Relaxed structures: P63/mmc Be(0001) on Pm-3m Ti3InN(111)

7 cells of Be(0001) on 1 of Ti3InN(111), with [1-540] along [10-1]; the film is strained by −1.2% and −1.2% in the plane and +0.1% along its normal. The learned potential PET-MAD placed the film on the substrate, for up to three pairs of terminations. DFT then relaxed up to 6 Å on each side of the interface, with the rest of the substrate held and the rest of the film rigid, and the same atoms of each slab alone.

The interface (Be42In5N5Ti15), relaxed in r2SCAN+rVV10:
67
Lattice="5.9093 0 0 -2.9547 5.1177 0 0 0 35.84" pbc="T T F"
N 0.002 0.005 7.077
Ti 1.501 0.871 7.858
Ti 4.408 0.872 7.854
Ti 2.956 3.39 7.852
In 0.003 3.419 7.962
N 2.956 1.711 9.138
Ti -1.474 2.563 10.348
In 0.004 0.008 10.393
Ti 2.959 0.003 10.354
Ti 1.478 2.565 10.358
N 0 3.414 11.55
Ti 0 1.706 12.757
In 2.955 1.706 12.757
Ti -1.477 4.265 12.757
Ti 1.477 4.265 12.757
N 2.94 5.113 13.973
Ti 1.454 0.88 15.147
Ti 4.397 0.894 15.122
In -0.004 3.416 15.21
Ti 2.924 3.418 15.173
N 2.893 1.728 16.389
In -0.004 0.007 17.494
Ti 3.003 0.003 17.512
Ti 4.423 2.541 17.536
Ti 1.52 2.532 17.814
Be 1.211 0.322 19.695
Be 3.192 1.098 19.736
Be -0.578 1.726 19.747
Be -0.174 3.838 19.68
Be 1.831 4.612 19.694
Be 3.559 3.236 19.774
Be 1.497 2.472 20.097
Be -0.165 0.52 21.541
Be 4.035 1.98 21.612
Be -1.435 4.173 21.591
Be 0.661 4.891 21.588
Be 1.949 1.241 21.678
Be 0.22 2.714 21.684
Be 2.363 3.459 21.676
Be 1.082 0.274 23.412
Be 3.204 1.009 23.429
Be -0.603 1.736 23.427
Be 3.626 3.198 23.429
Be -0.179 3.94 23.428
Be 1.928 4.671 23.415
Be 1.511 2.474 23.461
Be -0.18 0.521 25.233
Be 1.931 1.253 25.233
Be 4.041 1.984 25.233
Be 0.242 2.715 25.233
Be 2.353 3.446 25.233
Be -1.446 4.177 25.233
Be 0.664 4.908 25.233
Be 1.085 0.278 27.02
Be 3.195 1.009 27.02
Be -0.604 1.74 27.02
Be 1.507 2.471 27.02
Be 3.617 3.202 27.02
Be -0.182 3.933 27.02
Be 1.929 4.664 27.02
Be -0.181 0.517 28.854
Be 1.929 1.248 28.854
Be 4.04 1.98 28.854
Be 0.241 2.711 28.854
Be 2.351 3.442 28.854
Be -1.448 4.173 28.854
Be 0.663 4.904 28.854

The strained slab of P63/mmc Be(0001) alone (Be42), relaxed in r2SCAN+rVV10:
42
Lattice="5.9093 0 0 -2.9547 5.1177 0 0 0 22.4" pbc="T T F"
Be 1.091 0.268 6.609
Be 3.201 0.999 6.609
Be -0.598 1.73 6.609
Be 1.513 2.461 6.609
Be 3.623 3.192 6.609
Be -0.176 3.923 6.609
Be 1.935 4.654 6.609
Be -0.182 0.519 8.462
Be 1.929 1.25 8.462
Be 4.039 1.981 8.462
Be 0.24 2.712 8.462
Be 2.351 3.443 8.462
Be -1.448 4.174 8.462
Be 0.662 4.905 8.462
Be 1.083 0.277 10.278
Be 3.194 1.008 10.278
Be -0.605 1.739 10.278
Be 1.505 2.47 10.278
Be 3.616 3.201 10.278
Be -0.183 3.932 10.278
Be 1.927 4.663 10.278
Be -0.183 0.518 12.089
Be 1.928 1.249 12.089
Be 4.038 1.98 12.089
Be 0.24 2.712 12.089
Be 2.35 3.443 12.089
Be -1.449 4.174 12.089
Be 0.662 4.905 12.089
Be 1.082 0.274 13.875
Be 3.193 1.005 13.875
Be -0.606 1.736 13.875
Be 1.504 2.468 13.875
Be 3.615 3.199 13.875
Be -0.184 3.93 13.875
Be 1.926 4.661 13.875
Be -0.184 0.514 15.71
Be 1.927 1.245 15.71
Be 4.037 1.976 15.71
Be 0.238 2.707 15.71
Be 2.349 3.438 15.71
Be -1.45 4.17 15.71
Be 0.66 4.901 15.71

The interface (Be42In5N5Ti15), relaxed in r2SCAN+rVV10:
67
Lattice="5.9093 0 0 -2.9547 5.1177 0 0 0 34.56" pbc="T T F"
In 2.972 1.718 6.693
Ti 0.015 1.659 7.115
Ti -1.512 4.305 7.124
Ti 1.537 4.296 7.107
N -0.004 0.007 8.326
Ti 1.508 0.877 9.417
Ti 4.402 0.878 9.425
Ti 2.96 3.38 9.421
In 0.006 3.42 9.48
N 2.955 1.707 10.666
In 0 0 11.839
Ti 2.955 0 11.839
Ti -1.477 2.559 11.839
Ti 1.477 2.559 11.839
N -0.006 3.412 13.045
Ti 0.007 1.702 14.249
Ti -1.498 4.253 14.248
Ti 1.463 4.281 14.245
In 2.946 1.706 14.293
N 2.94 5.116 15.467
In -0.014 3.41 16.598
Ti 1.417 0.776 16.754
Ti 4.507 0.849 16.761
Ti 2.896 3.483 16.755
N 2.944 1.702 17.863
Be 2.942 5.113 18.814
Be 0.293 2.147 18.863
Be -1.256 3.771 18.864
Be 0.925 4.299 18.866
Be 2.144 0.75 19.032
Be 4.166 1.48 19.038
Be 2.52 2.867 19.035
Be 4.643 0.226 20.735
Be 0.822 0.964 20.734
Be -0.88 2.454 20.712
Be 1.247 3.125 20.713
Be 3.371 3.905 20.732
Be -0.396 4.63 20.71
Be 2.946 1.697 20.843
Be 2.095 0.719 22.547
Be 0.41 2.187 22.53
Be 2.519 2.926 22.55
Be -1.276 3.649 22.529
Be 0.836 4.381 22.53
Be 2.945 5.112 22.538
Be 4.22 1.455 22.551
Be 4.633 0.237 24.342
Be 0.834 0.968 24.342
Be 2.944 1.699 24.342
Be -0.855 2.43 24.342
Be 1.256 3.162 24.342
Be 3.366 3.893 24.342
Be -0.433 4.624 24.342
Be 2.098 0.724 26.128
Be 4.209 1.455 26.128
Be 0.41 2.187 26.128
Be 2.521 2.918 26.128
Be -1.278 3.649 26.128
Be 0.832 4.38 26.128
Be 2.943 5.111 26.128
Be 4.631 0.233 27.963
Be 0.832 0.964 27.963
Be 2.943 1.695 27.963
Be -0.856 2.426 27.963
Be 1.254 3.157 27.963
Be 3.365 3.889 27.963
Be -0.434 4.62 27.963
